Relaxed point defects in MgBe2Te3 (Cmc21)

Each is one defect in a periodic cell, named by the atoms that it adds and removes. Nearby atoms may have rearranged, and its site needn't be the most stable one. Unless it was free, the lattice is the bulk crystal's, which may come from another functional.

One Te vacancy (Be16Mg8Te23, charge +2), relaxed in r2SCAN:
47
Lattice="0 -7.2622 6.8212 0 -7.2622 -6.8212 12.5731 0 0" pbc="T T T"
Te 2.312 -8.387 -4.35
Te 3.959 -4.699 -4.369
Te 8.618 -4.7 -4.371
Te 10.264 -8.387 -4.349
Te 6.29 -8.708 -4.063
Be 4.168 -9.751 -3.394
Be 8.409 -9.754 -3.396
Mg 0.001 -9.579 -3.37
Mg 6.289 -5.998 -3.438
Be 2.695 -6.331 -3.267
Be 9.879 -6.33 -3.268
Te 2.367 -13.458 -0.928
Te 10.203 -13.462 -0.93
Mg 12.571 -12.129 -0.882
Te 3.987 -9.802 -0.935
Te 8.588 -9.802 -0.937
Te 2.331 -6.168 -0.926
Te 10.243 -6.17 -0.93
Te 3.984 -2.542 -0.92
Te 8.591 -2.541 -0.923
Te 6.288 -13.074 -0.664
Te 6.289 -5.802 -0.668
Te 0.001 -9.42 -0.586
Te 0.001 -2.192 -0.629
Mg 0.001 -4.904 -0.056
Be 4.168 -12.059 -0.018
Be 8.406 -12.058 -0.019
Mg 6.286 -8.511 -0.019
Be 10.386 -8.45 -0.001
Be 2.188 -8.448 -0.001
Be 4.165 -4.788 0.023
Be 8.411 -4.786 0.021
Mg 6.287 -1.256 -0.013
Be 2.177 -1.185 -0.001
Be 10.395 -1.188 0.001
Te 2.393 -8.355 2.457
Te 10.183 -8.355 2.456
Te 4.005 -4.726 2.474
Te 8.571 -4.729 2.474
Te 6.286 -8.734 2.758
Te 0.003 -5.089 2.787
Be 2.235 -6.099 3.411
Be 10.342 -6.098 3.41
Mg 6.287 -6.028 3.387
Be 4.171 -9.726 3.468
Be 8.402 -9.727 3.465
Mg 0.001 -9.005 3.521

One Te vacancy (Be16Mg8Te23, charge -2), relaxed in r2SCAN:
47
Lattice="0 -7.2622 6.8212 0 -7.2622 -6.8212 12.5731 0 0" pbc="T T T"
Te 10.238 -8.404 -4.423
Te 4.13 -4.665 -4.366
Te 2.164 -8.134 -4.311
Te 6.25 -8.715 -4.119
Be 10.547 -6.02 -3.809
Be 8.429 -9.765 -3.477
Be 4.022 -9.588 -3.417
Mg 6.331 -6.006 -3.449
Be 2.065 -5.589 -3.399
Mg 12.543 -9.614 -3.313
Te 10.369 -6.151 -1.141
Te 8.618 -9.768 -0.999
Te 8.586 -2.549 -1.014
Te 10.271 -13.422 -0.946
Te 3.958 -9.735 -0.94
Te 2.296 -6.125 -0.929
Te 3.964 -2.472 -0.937
Te 2.116 -13.318 -0.805
Te 0.007 -2.192 -0.787
Te 6.226 -13.042 -0.74
Te 6.28 -5.784 -0.674
Te 0.027 -9.626 -0.525
Be 8.415 -12.06 -0.085
Mg 6.308 -8.511 -0.063
Be 8.516 -4.831 -0.101
Mg 6.301 -1.229 -0.084
Be 10.417 -1.192 -0.085
Be 4.07 -12.038 -0.02
Be 10.529 -8.423 -0.017
Mg 0.001 -4.857 -0.016
Be 4.09 -4.754 0.02
Be 2.082 -1.097 0.015
Be 2.098 -8.415 0.054
Mg 12.296 -12.556 1.163
Te 8.54 -11.982 2.383
Te 8.624 -4.784 2.395
Te 10.429 -8.462 2.462
Te 2.292 -8.359 2.53
Te 3.871 -4.649 2.503
Te 6.347 -8.647 2.713
Te 12.533 -5.057 2.744
Be 8.517 -9.699 3.312
Mg 6.246 -5.927 3.302
Mg 0.584 -10.613 3.407
Be 4.196 -9.647 3.38
Be 10.433 -6.194 3.412
Be 2.053 -6.086 3.507

One Te vacancy (Be16Mg8Te23, charge +1, atomic moments summing to 0.2 μB), loosely relaxed in r2SCAN:
47
Lattice="0 -7.2622 6.8212 0 -7.2622 -6.8212 12.5731 0 0" pbc="T T T"
Te 2.292 -8.342 -4.355
Te 10.282 -8.345 -4.354
Te 3.98 -4.686 -4.354
Te 8.598 -4.689 -4.356
Te 6.289 -8.719 -4.066
Be 4.136 -9.727 -3.398
Be 8.439 -9.733 -3.399
Mg 0.002 -9.588 -3.405
Mg 6.289 -6.003 -3.432
Be 2.512 -6.212 -3.304
Be 10.049 -6.222 -3.298
Te 2.358 -13.439 -0.922
Te 10.217 -13.442 -0.922
Te 3.976 -9.777 -0.933
Te 8.595 -9.778 -0.932
Te 10.267 -6.15 -0.919
Te 2.307 -6.144 -0.921
Te 3.984 -2.517 -0.923
Te 8.589 -2.517 -0.924
Te 6.288 -13.05 -0.66
Te 6.288 -5.785 -0.66
Te 0.001 -2.171 -0.72
Mg 0.001 -12.111 -0.612
Te 0.001 -9.384 -0.628
Be 4.155 -12.039 -0.005
Be 8.42 -12.039 -0.007
Mg 6.285 -8.497 -0.02
Be 2.179 -8.423 0.036
Be 10.394 -8.429 0.041
Mg 0 -4.839 -0.019
Be 4.147 -4.773 0.016
Be 8.429 -4.773 0.015
Be 2.147 -1.177 -0.015
Mg 6.286 -1.238 -0.017
Be 10.427 -1.181 -0.014
Te 2.28 -8.391 2.496
Te 10.301 -8.395 2.5
Te 3.968 -4.726 2.477
Te 8.609 -4.731 2.475
Te 6.289 -8.697 2.753
Te 0.002 -5.074 2.801
Mg 0.008 -9.932 3.279
Be 4.143 -9.683 3.439
Be 8.434 -9.686 3.437
Be 2.177 -6.124 3.417
Be 10.401 -6.126 3.418
Mg 6.288 -5.986 3.382

One Te vacancy (Be16Mg8Te23, charge -1, atomic moments summing to 0.4 μB), relaxed in r2SCAN:
47
Lattice="0 -7.2622 6.8212 0 -7.2622 -6.8212 12.5731 0 0" pbc="T T T"
Te 10.303 -8.378 -4.405
Te 4.055 -4.662 -4.368
Te 8.549 -4.718 -4.41
Te 2.193 -8.192 -4.341
Te 6.278 -8.721 -4.109
Be 10.457 -6.041 -3.647
Be 8.464 -9.745 -3.452
Be 2.062 -5.763 -3.48
Be 4.058 -9.626 -3.422
Mg 6.295 -6.006 -3.443
Mg 0.001 -9.642 -3.309
Te 10.341 -6.164 -1.081
Te 8.62 -9.774 -0.974
Te 2.255 -6.114 -0.994
Te 8.596 -2.537 -0.98
Te 10.325 -13.405 -0.888
Te 3.959 -9.733 -0.946
Te 3.973 -2.471 -0.943
Te 2.146 -13.335 -0.832
Te 0.017 -2.222 -0.798
Te 6.243 -13.036 -0.731
Te 6.269 -5.785 -0.667
Te 0.017 -9.633 -0.521
Be 8.428 -12.063 -0.062
Mg 6.302 -8.507 -0.062
Be 8.492 -4.821 -0.064
Mg 6.301 -1.224 -0.069
Be 10.445 -1.194 -0.073
Be 4.079 -12.031 -0.026
Be 2.093 -8.412 0.022
Be 10.508 -8.446 0.005
Mg 12.556 -4.867 -0.004
Be 4.078 -4.756 -0.013
Be 2.103 -1.119 -0.016
Mg 12.421 -12.404 0.976
Te 8.647 -4.777 2.43
Te 10.441 -8.471 2.494
Te 2.285 -8.365 2.504
Te 3.886 -4.673 2.475
Te 6.342 -8.655 2.716
Te 12.549 -5.069 2.749
Mg 0.303 -10.39 3.273
Mg 6.258 -5.932 3.309
Be 8.506 -9.696 3.353
Be 4.182 -9.647 3.385
Be 10.471 -6.179 3.445
Be 2.072 -6.089 3.484

One Te vacancy (Be16Mg8Te23, charge -3, atomic moments summing to 0.3 μB), relaxed in r2SCAN:
47
Lattice="0 -7.2622 6.8212 0 -7.2622 -6.8212 12.5731 0 0" pbc="T T T"
Te 10.231 -8.348 -4.369
Te 8.53 -4.705 -4.414
Te 2.254 -8.208 -4.339
Te 6.259 -8.722 -4.128
Be 10.552 -5.908 -3.681
Be 1.991 -5.575 -3.57
Be 8.43 -9.75 -3.463
Mg 6.304 -6 -3.473
Be 4.07 -9.68 -3.44
Mg 12.57 -9.586 -3.34
Te 10.331 -6.129 -1.067
Te 8.607 -9.757 -0.982
Te 3.966 -9.738 -0.965
Te 2.274 -6.108 -1.013
Te 3.963 -2.485 -0.961
Te 8.597 -2.517 -0.991
Te 10.328 -13.369 -0.914
Te 2.183 -13.326 -0.881
Te 12.57 -2.128 -0.755
Te 6.266 -13.031 -0.747
Te 6.277 -5.787 -0.694
Te 0.013 -9.573 -0.565
Be 8.456 -12.052 -0.068
Be 4.094 -12.038 -0.054
Mg 6.292 -8.508 -0.065
Be 8.492 -4.803 -0.069
Mg 6.288 -1.227 -0.091
Be 2.074 -8.388 0.014
Be 10.518 -8.404 0.001
Mg 0.004 -4.813 -0.043
Be 4.076 -4.772 -0.03
Be 2.101 -1.08 0.005
Be 10.433 -1.122 -0.028
Mg 12.523 -12.877 1.471
Te 4.109 -11.918 2.42
Te 8.619 -4.767 2.422
Te 2.223 -8.4 2.497
Te 10.408 -8.439 2.48
Te 3.924 -4.715 2.459
Te 6.314 -8.655 2.711
Te 12.553 -5.051 2.736
Be 8.498 -9.685 3.328
Mg 6.266 -5.946 3.304
Mg 0.3 -10.703 3.408
Be 4.14 -9.651 3.356
Be 10.44 -6.177 3.441
Be 2.089 -6.129 3.457

One Be vacancy (Be15Mg8Te24, charge -2), loosely relaxed in r2SCAN:
47
Lattice="0 -7.2622 6.8212 0 -7.2622 -6.8212 12.5731 0 0" pbc="T T T"
Te 8.59 -4.751 -4.354
Te 3.991 -4.698 -4.363
Te 2.307 -8.365 -4.334
Te 10.289 -8.381 -4.342
Te 6.296 -8.721 -4.088
Te 12.567 -5.071 -4.097
Be 4.15 -9.779 -3.373
Be 8.435 -9.726 -3.409
Be 10.44 -6.097 -3.407
Be 2.171 -6.048 -3.38
Mg 6.254 -6.006 -3.434
Mg 0.023 -9.655 -3.33
Te 3.913 -9.836 -0.979
Te 2.351 -6.134 -0.979
Te 2.294 -13.401 -0.896
Te 10.276 -13.422 -0.937
Te 8.502 -9.782 -0.934
Te 10.271 -6.165 -0.933
Te 3.999 -2.481 -0.905
Te 8.608 -2.535 -0.94
Te 6.302 -13.107 -0.68
Te 6.284 -5.805 -0.666
Te 0.004 -2.189 -0.676
Te 12.504 -9.4 -0.63
Mg 12.561 -12.046 -0.054
Mg 6.122 -8.558 -0.061
Mg 0.091 -4.931 -0.068
Be 8.427 -12.062 -0.022
Be 4.161 -12.021 -0.038
Be 10.382 -8.487 -0.04
Be 4.084 -4.772 -0.043
Be 8.442 -4.813 -0.016
Mg 6.308 -1.264 -0.029
Be 10.448 -1.174 0.001
Be 2.142 -1.144 0.028
Te 10.271 -8.383 2.47
Te 2.36 -8.348 2.478
Te 3.957 -4.748 2.451
Te 8.599 -4.741 2.469
Te 6.3 -8.725 2.737
Te 0.012 -5.096 2.734
Mg 0.097 -9.596 3.338
Be 8.447 -9.728 3.401
Be 10.441 -6.109 3.401
Mg 6.26 -6.01 3.359
Be 4.097 -9.678 3.454
Be 2.161 -6.17 3.457

One Be vacancy (Be15Mg8Te24, charge -1, atomic moments summing to 0.6 μB), relaxed in r2SCAN:
47
Lattice="0 -7.2622 6.8212 0 -7.2622 -6.8212 12.5731 0 0" pbc="T T T"
Te 3.99 -4.697 -4.352
Te 8.599 -4.744 -4.359
Te 2.301 -8.372 -4.346
Te 10.289 -8.377 -4.344
Te 6.304 -8.708 -4.111
Te 0.001 -5.073 -4.079
Be 4.168 -9.738 -3.416
Be 8.44 -9.724 -3.415
Be 2.174 -6.073 -3.425
Be 10.436 -6.099 -3.409
Mg 6.278 -5.999 -3.445
Mg 0.002 -9.657 -3.336
Te 3.946 -9.773 -1.009
Te 2.38 -6.159 -0.996
Te 2.281 -13.406 -0.894
Te 10.264 -13.432 -0.936
Te 8.512 -9.793 -0.942
Te 10.26 -6.175 -0.938
Te 3.962 -2.527 -0.915
Te 8.597 -2.527 -0.938
Te 6.251 -13.054 -0.688
Te 6.305 -5.809 -0.668
Te 0.002 -2.216 -0.68
Te 12.527 -9.375 -0.632
Mg 6.282 -1.258 -0.052
Be 8.415 -12.069 -0.017
Be 4.097 -12.021 -0.002
Mg 12.541 -12.047 -0.048
Mg 6.187 -8.541 -0.03
Be 10.379 -8.497 -0.03
Mg 0.044 -4.966 -0.035
Be 4.145 -4.819 0.004
Be 8.45 -4.801 -0.005
Be 2.123 -1.171 0.022
Be 10.443 -1.186 0.006
Te 10.268 -8.38 2.47
Te 2.368 -8.33 2.468
Te 3.968 -4.745 2.473
Te 8.602 -4.738 2.469
Te 0.015 -5.101 2.747
Te 6.299 -8.727 2.758
Mg 0.094 -9.581 3.332
Be 4.101 -9.67 3.45
Be 8.453 -9.729 3.408
Be 10.437 -6.109 3.406
Mg 6.279 -6.008 3.354
Be 2.161 -6.156 3.464

One interstitial Te atom (Be16Mg8Te25, charge -2), relaxed in r2SCAN:
49
Lattice="0 -7.2622 6.8212 0 -7.2622 -6.8212 12.5731 0 0" pbc="T T T"
Te 2.438 -8.567 -4.404
Te 10.261 -8.246 -4.415
Te 3.9 -4.931 -4.374
Te 8.522 -4.744 -4.326
Te 6.226 -8.649 -4.162
Mg 12.571 -9.797 -3.976
Te 0.177 -5.405 -3.893
Be 8.388 -9.457 -3.453
Be 4.249 -9.87 -3.385
Be 10.441 -6.058 -3.377
Mg 6.257 -6 -3.384
Be 2.258 -6.414 -3.342
Te 0.276 -9.4 -1.31
Te 8.613 -9.738 -1.025
Te 8.605 -2.516 -0.951
Te 2.207 -13.387 -0.916
Te 10.352 -13.28 -0.903
Te 4.194 -9.815 -0.901
Te 2.45 -6.258 -0.882
Te 10.28 -6.199 -0.915
Te 3.897 -2.634 -0.919
Te 6.316 -13.096 -0.727
Te 6.352 -5.798 -0.598
Te 12.556 -2.178 -0.569
Be 10.729 -8.605 -0.324
Be 4.147 -12.127 -0.051
Be 2.243 -8.552 -0.107
Mg 0.059 -5.003 -0.14
Mg 6.246 -1.281 -0.146
Be 10.368 -1.046 -0.06
Be 8.437 -12.021 -0.016
Be 2.183 -1.148 -0.006
Be 4.191 -4.861 0.101
Be 8.496 -4.739 0.063
Mg 12.49 -11.761 0.225
Mg 6.52 -8.47 0.277
Te 11.122 -9.77 1.668
Te 2.284 -8.425 2.414
Te 8.596 -4.343 2.474
Te 8.841 -7.639 2.599
Te 12.533 -5.312 2.617
Te 4.106 -4.892 2.556
Te 5.879 -9.012 2.909
Mg 6.561 -6.218 3.314
Be 3.841 -9.986 3.431
Be 2.153 -6.17 3.426
Be 8.164 -9.75 3.468
Be 10.238 -5.902 3.457
Mg 0.325 -9.941 3.552

One interstitial Te atom (Be16Mg8Te25, charge -1, atomic moments summing to 0.5 μB), loosely relaxed in r2SCAN:
49
Lattice="0 -7.2622 6.8212 0 -7.2622 -6.8212 12.5731 0 0" pbc="T T T"
Te 2.412 -8.53 -4.402
Te 10.251 -8.274 -4.387
Te 3.921 -4.893 -4.372
Te 8.528 -4.731 -4.314
Te 6.221 -8.655 -4.147
Te 0.153 -5.313 -3.96
Mg 0.001 -9.807 -3.933
Be 8.365 -9.517 -3.454
Be 4.219 -9.843 -3.388
Be 2.243 -6.35 -3.375
Mg 6.261 -6.011 -3.382
Be 10.44 -6.046 -3.399
Te 0.295 -9.491 -1.229
Te 8.625 -9.747 -1.038
Te 2.249 -13.414 -0.934
Te 10.319 -13.31 -0.868
Te 4.164 -9.827 -0.909
Te 2.422 -6.237 -0.913
Te 10.295 -6.189 -0.942
Te 3.904 -2.622 -0.921
Te 8.589 -2.539 -0.902
Te 6.324 -13.1 -0.723
Te 6.345 -5.826 -0.601
Te 12.548 -2.192 -0.569
Be 10.741 -8.572 -0.415
Be 2.256 -8.527 -0.102
Mg 0.056 -4.997 -0.106
Mg 6.237 -1.276 -0.106
Be 4.157 -12.128 -0.042
Be 8.426 -12.009 0.001
Be 2.175 -1.16 -0.006
Be 10.368 -1.081 -0.027
Mg 12.536 -11.906 0.135
Be 4.181 -4.855 0.077
Be 8.481 -4.785 0.066
Mg 6.464 -8.512 0.183
Te 11.126 -9.562 1.673
Te 2.299 -8.426 2.4
Te 4.06 -4.856 2.534
Te 8.579 -4.44 2.494
Te 9.002 -7.729 2.615
Te 12.533 -5.316 2.64
Te 5.925 -8.948 2.868
Mg 6.486 -6.189 3.312
Be 3.882 -9.939 3.43
Be 2.158 -6.177 3.416
Be 8.128 -9.768 3.538
Be 10.283 -5.913 3.508
Mg 0.333 -9.877 3.57

One interstitial Mg atom (Be16Mg9Te24, charge +2), loosely relaxed in r2SCAN:
49
Lattice="0 -7.2622 6.8212 0 -7.2622 -6.8212 12.5731 0 0" pbc="T T T"
Te 2.308 -8.367 -4.373
Te 3.965 -4.732 -4.399
Te 10.253 -8.354 -4.345
Te 8.509 -4.747 -4.314
Te 12.512 -5.037 -4.19
Te 6.284 -8.768 -4.091
Be 8.443 -9.741 -3.456
Mg 12.567 -9.648 -3.517
Be 2.197 -6.114 -3.46
Be 4.124 -9.754 -3.439
Mg 6.153 -6.102 -3.419
Be 10.396 -6.109 -3.417
Te 3.952 -9.805 -0.979
Te 2.284 -6.18 -1
Te 10.283 -6.089 -0.961
Te 3.968 -2.576 -0.971
Te 10.291 -13.358 -0.915
Te 8.547 -9.756 -0.943
Te 8.605 -2.484 -0.936
Te 6.291 -13.088 -0.708
Te 12.531 -9.471 -0.696
Te 6.309 -5.793 -0.682
Te 12.57 -2.147 -0.638
Mg 0.261 -12.29 -0.245
Be 10.382 -8.304 -0.054
Be 8.33 -12.078 -0.038
Be 4.179 -12.049 -0.029
Mg 6.203 -8.482 -0.008
Be 2.155 -8.44 -0.026
Mg 0.036 -4.863 -0.023
Be 4.132 -4.823 -0.046
Be 8.444 -4.754 -0.012
Mg 6.256 -1.282 -0.044
Be 2.186 -1.212 -0.011
Be 10.424 -1.145 0.024
Mg 10.566 -10.847 0.996
Te 2.329 -8.384 2.419
Te 3.97 -4.737 2.412
Te 10.266 -8.365 2.484
Te 8.616 -4.737 2.46
Te 6.268 -8.717 2.745
Te 0.039 -5.107 2.749
Be 2.207 -6.131 3.346
Mg 6.275 -5.993 3.332
Be 4.132 -9.745 3.395
Be 8.38 -9.697 3.446
Be 10.459 -5.992 3.416
Mg 0.079 -9.587 3.454
Te 2.491 -6.264 5.793

One interstitial Mg atom (Be16Mg9Te24, charge +1, atomic moments summing to 0.4 μB), relaxed in r2SCAN:
49
Lattice="0 -7.2622 6.8212 0 -7.2622 -6.8212 12.5731 0 0" pbc="T T T"
Te 2.327 -8.376 -4.381
Te 10.252 -8.362 -4.365
Te 3.946 -4.741 -4.392
Te 8.47 -4.774 -4.298
Te 0.002 -5.085 -4.153
Te 6.265 -8.757 -4.11
Be 8.421 -9.726 -3.462
Mg 0.004 -9.633 -3.522
Be 4.126 -9.763 -3.438
Be 2.186 -6.135 -3.421
Mg 6.145 -6.093 -3.399
Be 10.405 -6.104 -3.434
Te 3.968 -9.807 -0.972
Te 8.546 -9.749 -0.968
Te 2.326 -6.166 -0.965
Te 10.286 -6.103 -0.973
Te 3.975 -2.565 -0.97
Te 10.286 -13.372 -0.947
Te 8.6 -2.497 -0.941
Te 6.293 -13.079 -0.704
Te 0.016 -9.425 -0.741
Te 6.303 -5.8 -0.662
Te 0 -2.157 -0.655
Mg 0.19 -12.222 -0.185
Be 10.415 -8.349 -0.056
Mg 6.261 -1.265 -0.057
Be 4.168 -12.059 -0.028
Be 8.37 -12.063 -0.025
Mg 6.228 -8.496 -0.02
Be 2.174 -8.426 -0.038
Mg 0.036 -4.876 -0.037
Be 4.145 -4.809 -0.022
Be 8.449 -4.765 -0.017
Be 2.181 -1.198 -0.021
Be 10.423 -1.141 -0.007
Mg 10.553 -10.839 1.053
Te 2.328 -8.382 2.421
Te 3.973 -4.751 2.434
Te 10.272 -8.35 2.479
Te 8.605 -4.723 2.454
Te 6.268 -8.715 2.739
Te 0.021 -5.096 2.735
Mg 6.284 -6 3.344
Be 4.129 -9.75 3.39
Be 8.389 -9.709 3.431
Mg 0.058 -9.623 3.416
Be 2.181 -6.128 3.354
Be 10.435 -6.012 3.415
Te 2.435 -6.233 5.807

Te in place of one Mg atom (Be16Mg7Te25, charge +2), loosely relaxed in r2SCAN:
48
Lattice="0 -7.2622 6.8212 0 -7.2622 -6.8212 12.5731 0 0" pbc="T T T"
Te 4.009 -4.729 -4.352
Te 2.327 -8.386 -4.346
Te 10.246 -8.386 -4.341
Te 8.571 -4.73 -4.349
Te 6.29 -8.744 -4.086
Te 0.006 -5.088 -4.055
Mg 0 -9.621 -3.49
Be 2.243 -6.129 -3.457
Be 8.418 -9.751 -3.41
Be 4.157 -9.747 -3.415
Be 10.336 -6.128 -3.448
Mg 6.289 -6.046 -3.43
Te 2.279 -6.111 -0.981
Te 10.293 -6.118 -0.971
Te 3.976 -2.536 -0.958
Te 8.598 -2.538 -0.954
Te 3.976 -9.787 -0.95
Te 8.601 -9.793 -0.945
Te 6.285 -13.078 -0.702
Te -0.001 -9.152 -0.695
Te 6.286 -5.8 -0.669
Te 0.001 -2.187 -0.66
Te 0.001 -12.116 -0.136
Be 4.206 -12.01 0.035
Be 8.365 -12.014 0.038
Mg 6.288 -8.51 -0.028
Be 2.244 -8.368 0.01
Be 10.332 -8.374 0.018
Be 4.151 -4.794 -0.006
Be 8.424 -4.797 -0.002
Be 2.159 -1.253 0.037
Mg 6.286 -1.267 -0.031
Be 10.415 -1.257 0.043
Mg 12.572 -4.879 0.09
Te 2.333 -8.374 2.458
Te 10.243 -8.375 2.465
Te 3.967 -4.733 2.454
Te 8.604 -4.738 2.46
Te 6.29 -8.731 2.739
Te 0.002 -5.115 2.892
Mg 6.283 -6.013 3.335
Be 4.157 -9.731 3.404
Be 8.421 -9.734 3.408
Mg 0.003 -9.542 3.388
Be 2.198 -6.124 3.389
Be 10.377 -6.123 3.395
Te 2.555 -6.297 5.866
Te 10.019 -6.304 5.87

Te in place of one Mg atom (Be16Mg7Te25, charge +1, atomic moments summing to 0.6 μB), loosely relaxed in r2SCAN:
48
Lattice="0 -7.2622 6.8212 0 -7.2622 -6.8212 12.5731 0 0" pbc="T T T"
Te 2.333 -8.379 -4.336
Te 10.243 -8.378 -4.336
Te 3.984 -4.744 -4.336
Te 8.594 -4.746 -4.338
Te 6.287 -8.739 -4.07
Te 0.006 -5.111 -3.916
Mg 0.001 -9.645 -3.531
Be 4.149 -9.745 -3.402
Be 8.425 -9.746 -3.405
Be 2.18 -6.121 -3.403
Be 10.401 -6.118 -3.402
Mg 6.288 -6.028 -3.435
Te 3.977 -9.796 -0.932
Te 8.596 -9.795 -0.934
Te 2.341 -6.128 -0.931
Te 10.234 -6.131 -0.93
Te 3.977 -2.534 -0.938
Te 8.6 -2.532 -0.943
Te 12.572 -9.092 -0.753
Te 6.286 -13.074 -0.673
Te 6.289 -5.799 -0.666
Te 0.002 -2.155 -0.64
Te 12.567 -12.034 -0.411
Be 4.185 -12.027 0.044
Be 8.387 -12.025 0.042
Mg 6.287 -8.507 -0.02
Be 2.24 -8.374 0.031
Be 10.335 -8.376 0.032
Mg 0.001 -4.89 -0.042
Be 4.166 -4.792 0.018
Be 8.41 -4.789 0.016
Mg 6.288 -1.265 -0.019
Be 2.162 -1.221 0.045
Be 10.415 -1.223 0.046
Te 2.316 -8.398 2.473
Te 10.261 -8.399 2.474
Te 3.984 -4.738 2.471
Te 8.586 -4.74 2.471
Te 6.287 -8.74 2.75
Te 0.001 -5.129 2.751
Be 4.145 -9.744 3.415
Be 8.43 -9.747 3.41
Mg 0.002 -9.641 3.404
Be 2.181 -6.128 3.363
Be 10.392 -6.127 3.36
Mg 6.284 -6.026 3.37
Te 2.52 -6.271 5.844
Te 10.051 -6.274 5.839

Te in place of one Be atom (Be15Mg8Te25, charge +4), loosely relaxed in r2SCAN:
48
Lattice="0 -7.2622 6.8212 0 -7.2622 -6.8212 12.5731 0 0" pbc="T T T"
Te 10.22 -8.328 -4.423
Te 8.624 -4.714 -4.353
Te 2.311 -8.406 -4.283
Te 4.003 -4.771 -4.346
Te 6.319 -8.717 -4.077
Te 0.009 -5.133 -4.053
Mg 12.481 -9.665 -3.661
Be 8.469 -9.747 -3.552
Be 4.202 -9.739 -3.52
Be 2.161 -6.118 -3.52
Mg 6.346 -6.007 -3.463
Be 10.4 -6.108 -3.438
Te 8.876 -9.946 -1.065
Te 10.233 -13.502 -0.955
Te 4.419 -9.944 -0.998
Te 10.199 -6.069 -0.978
Te 2.331 -5.876 -0.989
Te 8.556 -2.504 -0.952
Te 2.319 -13.389 -0.915
Te 3.959 -2.52 -0.937
Te 11.781 -9.664 -0.833
Te 6.344 -12.97 -0.716
Te 6.308 -5.779 -0.697
Te 0.003 -2.142 -0.649
Te 2.128 -8.52 -0.053
Mg 12.492 -12.328 0.024
Mg 12.418 -4.804 0.049
Be 8.415 -4.72 -0.007
Be 2.142 -1.156 0.039
Mg 6.3 -1.21 -0.044
Be 10.378 -1.193 -0.032
Be 4.175 -12.161 0.06
Be 8.521 -12.132 0.06
Mg 6.605 -8.381 0.062
Be 4.275 -4.742 0.071
Be 10.252 -8.115 0.19
Te 8.615 -4.735 2.427
Te 10.192 -8.321 2.539
Te 4.014 -4.75 2.484
Te 6.287 -8.743 2.748
Te 2.299 -8.378 2.775
Te 12.568 -5.136 2.765
Mg 6.343 -6.021 3.334
Be 4.233 -9.822 3.43
Be 8.408 -9.752 3.438
Mg 12.388 -9.733 3.437
Be 10.394 -6.072 3.435
Be 2.152 -5.966 3.455

Te in place of one Be atom (Be15Mg8Te25, charge +2), loosely relaxed in r2SCAN:
48
Lattice="0 -7.2622 6.8212 0 -7.2622 -6.8212 12.5731 0 0" pbc="T T T"
Te 10.219 -8.353 -4.372
Te 4.016 -4.713 -4.359
Te 8.606 -4.729 -4.368
Te 2.352 -8.359 -4.286
Te 6.324 -8.718 -4.138
Te 12.553 -5.104 -4.087
Mg 12.545 -9.653 -3.652
Be 4.223 -9.757 -3.52
Be 2.16 -6.043 -3.509
Mg 6.322 -6.023 -3.466
Be 8.433 -9.741 -3.449
Be 10.396 -6.112 -3.428
Te 4.37 -9.962 -1.056
Te 10.206 -13.45 -0.968
Te 8.563 -9.823 -0.983
Te 10.234 -6.164 -0.963
Te 2.29 -5.755 -1.047
Te 8.635 -2.554 -0.971
Te 2.33 -13.382 -0.876
Te 4.013 -2.49 -0.886
Te 12.174 -9.628 -0.835
Te 6.321 -13.096 -0.691
Te 6.296 -5.773 -0.696
Te 0 -2.127 -0.594
Mg 6.378 -1.263 -0.065
Mg 12.506 -12.291 -0.011
Be 4.213 -12.138 0.037
Be 8.436 -12.066 0.005
Te 2.102 -8.445 -0.019
Mg 6.422 -8.416 0.044
Be 10.26 -8.376 0.018
Be 8.442 -4.781 -0.012
Mg 12.426 -4.82 0.031
Be 4.237 -4.738 0.045
Be 10.384 -1.153 0.001
Be 2.172 -1.138 0.056
Te 8.616 -4.729 2.442
Te 10.229 -8.359 2.453
Te 3.99 -4.775 2.463
Te 6.286 -8.725 2.771
Te 0.005 -5.14 2.757
Te 2.252 -8.406 2.883
Be 8.436 -9.747 3.401
Be 10.397 -6.106 3.404
Mg 6.332 -6.006 3.364
Be 4.214 -9.77 3.479
Mg 12.397 -9.719 3.482
Be 2.152 -6.025 3.488

Te in place of one Be atom (Be15Mg8Te25, charge +1, atomic moments summing to 0.6 μB), loosely relaxed in r2SCAN:
48
Lattice="0 -7.2622 6.8212 0 -7.2622 -6.8212 12.5731 0 0" pbc="T T T"
Te 10.217 -8.366 -4.37
Te 4.06 -4.699 -4.378
Te 8.618 -4.749 -4.374
Te 2.355 -8.346 -4.301
Te 6.311 -8.737 -4.105
Te 12.561 -5.096 -4.112
Mg 12.563 -9.683 -3.717
Be 4.19 -9.761 -3.455
Be 2.19 -6.02 -3.547
Mg 6.329 -6.036 -3.453
Be 8.424 -9.757 -3.424
Be 10.417 -6.123 -3.427
Te 2.364 -5.671 -1.131
Te 10.206 -13.462 -0.982
Te 4.11 -9.861 -1.02
Te 8.458 -9.806 -0.96
Te 10.271 -6.208 -0.962
Te 8.65 -2.572 -0.976
Te 2.345 -13.378 -0.858
Te 12.121 -9.745 -0.948
Te 4.093 -2.449 -0.851
Te 6.308 -13.079 -0.689
Te 6.32 -5.785 -0.681
Te 0.009 -2.135 -0.56
Mg 12.515 -12.314 -0.029
Be 4.207 -12.05 0.006
Be 8.425 -12.062 -0.014
Mg 6.249 -8.46 0.012
Be 10.263 -8.474 -0.043
Mg 12.507 -4.867 -0.006
Be 8.477 -4.812 -0.018
Mg 6.424 -1.225 -0.027
Be 10.386 -1.161 0.002
Be 4.273 -4.703 0.05
Be 2.206 -1.135 0.052
Te 1.606 -8.139 0.176
Te 10.287 -8.398 2.422
Te 8.641 -4.746 2.441
Te 3.995 -4.775 2.478
Te 0.041 -5.181 2.734
Te 6.336 -8.715 2.759
Te 2.346 -8.446 2.93
Be 8.476 -9.754 3.383
Be 10.427 -6.137 3.382
Mg 6.339 -6.001 3.369
Be 4.292 -9.78 3.513
Mg 12.476 -9.708 3.506
Be 2.181 -6.076 3.519
